Relaxed structures: P-3m1 ZrTe2(0001) on I4/mmm SnF4(001)

6 cells of ZrTe2(0001) on 5 of SnF4(001), with [11-20] along [100]; the film is strained by +1.9% and −1.9% in the plane and +0.0% along its normal. The learned potential PET-MAD placed the film on the substrate, for up to three pairs of terminations. DFT then relaxed up to 6 Å on each side of the interface, with the rest of the substrate held and the rest of the film rigid, and the same atoms of each slab alone.

The interface (100 F, 25 Sn, 24 Te and 12 Zr atoms), relaxed in r2SCAN+rVV10:
161
Lattice="4.0647 0 0 0 20.3235 0 0 0 46.08" pbc="T T F"
F 4.053 0 6.981
F 4.053 4.065 6.981
F 4.053 8.13 6.981
F 4.053 12.194 6.981
F 4.053 16.259 6.981
F 4.063 2.03 8.844
F 2.028 4.061 8.844
F 4.063 6.095 8.844
F 2.028 8.126 8.844
F 4.063 10.159 8.844
F 2.028 12.191 8.844
F 4.063 14.224 8.844
F 2.028 16.255 8.844
F 4.063 18.288 8.844
F 2.028 20.32 8.844
Sn 4.061 4.061 8.859
Sn 4.061 8.126 8.859
Sn 4.061 12.19 8.859
Sn 4.061 16.255 8.859
Sn 4.061 20.32 8.859
F 4.061 0.003 10.749
F 4.061 4.067 10.749
F 4.061 8.132 10.749
F 4.061 12.197 10.749
F 4.061 16.261 10.749
F 2.03 2.034 10.882
F 2.03 6.099 10.882
F 2.03 10.163 10.882
F 2.03 14.228 10.882
F 2.03 18.293 10.882
F 2.032 0 12.773
F 0 2.032 12.773
Sn 2.032 2.032 12.773
F 2.032 4.065 12.773
F 0 6.097 12.773
Sn 2.032 6.097 12.773
F 2.032 8.129 12.773
F 0 10.162 12.773
Sn 2.032 10.162 12.773
F 2.032 12.194 12.773
F 0 14.226 12.773
Sn 2.032 14.226 12.773
F 2.032 16.259 12.773
F 0 18.291 12.773
Sn 2.032 18.291 12.773
F 0 0 14.676
F 2.032 2.032 14.673
F 0 4.065 14.676
F 2.032 6.097 14.673
F 0 8.129 14.676
F 2.032 10.162 14.673
F 0 12.194 14.676
F 2.032 14.226 14.673
F 0 16.259 14.676
F 2.032 18.291 14.673
Sn 0 0 16.576
F 2.032 0 16.576
F 0 2.032 16.576
Sn 0 4.065 16.576
F 2.032 4.065 16.576
F 0 6.097 16.576
Sn 0 8.129 16.576
F 2.032 8.129 16.576
F 0 10.162 16.576
Sn 0 12.194 16.576
F 2.032 12.194 16.576
F 0 14.226 16.576
Sn 0 16.259 16.576
F 2.032 16.259 16.576
F 0 18.291 16.576
F 0 0 18.477
F 2.032 2.032 18.479
F 0 4.065 18.477
F 2.032 6.097 18.479
F 0 8.129 18.477
F 2.032 10.162 18.479
F 0 12.194 18.477
F 2.032 14.226 18.479
F 0 16.259 18.477
F 2.032 18.291 18.479
F 2.032 0 20.379
F 0 2.032 20.379
Sn 2.032 2.032 20.379
F 2.032 4.065 20.379
F 0 6.097 20.379
Sn 2.032 6.097 20.379
F 2.032 8.129 20.379
F 0 10.162 20.379
Sn 2.032 10.162 20.379
F 2.032 12.194 20.379
F 0 14.226 20.379
Sn 2.032 14.226 20.379
F 2.032 16.259 20.379
F 0 18.291 20.379
Sn 2.032 18.291 20.379
F 4.056 0.016 22.26
F 2.034 2.042 22.277
F 4.056 4.065 22.324
F 2.035 6.091 22.277
F 4.054 8.099 22.265
F 2.036 10.159 22.274
F 4.054 12.229 22.305
F 2.035 14.231 22.276
F 4.053 16.219 22.312
F 2.037 18.284 22.275
Sn 4.059 20.315 24.147
F 2.027 0.006 24.221
Sn 4.059 4.062 24.212
F 2.026 8.113 24.223
Sn 4.058 8.131 24.151
F 4.056 10.164 24.166
Sn 4.056 12.191 24.194
Sn 4.056 16.255 24.2
F 4.056 18.282 24.173
F 4.059 2.025 24.278
F 2.026 4.062 24.276
F 4.058 6.099 24.286
F 2.024 12.207 24.257
F 4.055 14.222 24.333
F 2.025 16.241 24.265
F 4.059 8.223 26.034
F 4.06 20.236 26.029
F 4.059 4.064 26.098
F 4.057 12.101 26.075
F 4.056 16.33 26.083
Te 2.023 10.706 28.773
Te 4.056 14.141 28.764
Te 2.023 17.565 28.811
Te 4.056 0.614 28.945
Te 2.023 3.952 28.942
Te 4.056 7.293 28.91
Zr 2.024 13.021 30.514
Zr 4.056 9.64 30.575
Zr 4.056 16.416 30.552
Zr 4.056 2.874 30.724
Zr 2.023 6.249 30.694
Zr 2.023 19.801 30.667
Te 4.056 11.945 32.315
Te 2.024 15.288 32.315
Te 2.023 8.584 32.384
Te 4.056 18.644 32.404
Te 2.023 1.734 32.471
Te 4.056 5.16 32.477
Te 4.058 0.657 35.623
Te 2.026 4.044 35.623
Te 4.058 7.431 35.623
Te 2.026 10.819 35.623
Te 4.058 14.206 35.623
Te 2.026 17.593 35.623
Zr 4.054 2.93 37.387
Zr 2.021 6.317 37.387
Zr 4.054 9.704 37.387
Zr 2.021 13.092 37.387
Zr 4.054 16.479 37.387
Zr 2.021 19.866 37.387
Te 2.022 1.83 39.155
Te 4.054 5.218 39.155
Te 2.022 8.605 39.155
Te 4.054 11.992 39.155
Te 2.022 15.379 39.155
Te 4.054 18.766 39.155

The strained slab of P-3m1 ZrTe2(0001) alone (24 Te and 12 Zr atoms), relaxed in r2SCAN+rVV10:
36
Lattice="4.0647 0 0 0 20.3235 0 0 0 24" pbc="T T F"
Te 4.061 0.595 6.841
Te 2.029 3.982 6.841
Te 4.061 7.369 6.841
Te 2.029 10.756 6.84
Te 4.06 14.144 6.839
Te 2.028 17.529 6.84
Zr 4.062 2.866 8.61
Zr 2.027 6.255 8.611
Zr 4.06 9.642 8.611
Zr 2.024 13.029 8.609
Zr 4.06 16.416 8.612
Zr 2.025 19.802 8.61
Te 2.027 1.772 10.373
Te 4.06 5.16 10.374
Te 2.027 8.547 10.373
Te 4.058 11.936 10.373
Te 2.026 15.321 10.373
Te 4.059 18.709 10.375
Te 0.002 0.68 13.629
Te 2.034 4.067 13.629
Te 0.002 7.454 13.629
Te 2.034 10.841 13.629
Te 0.002 14.229 13.629
Te 2.034 17.616 13.629
Zr 4.062 2.953 15.393
Zr 2.03 6.34 15.393
Zr 4.062 9.727 15.393
Zr 2.03 13.114 15.393
Zr 4.062 16.502 15.393
Zr 2.03 19.889 15.393
Te 2.03 1.853 17.161
Te 4.062 5.24 17.161
Te 2.03 8.627 17.161
Te 4.062 12.015 17.161
Te 2.03 15.402 17.161
Te 4.062 18.789 17.161
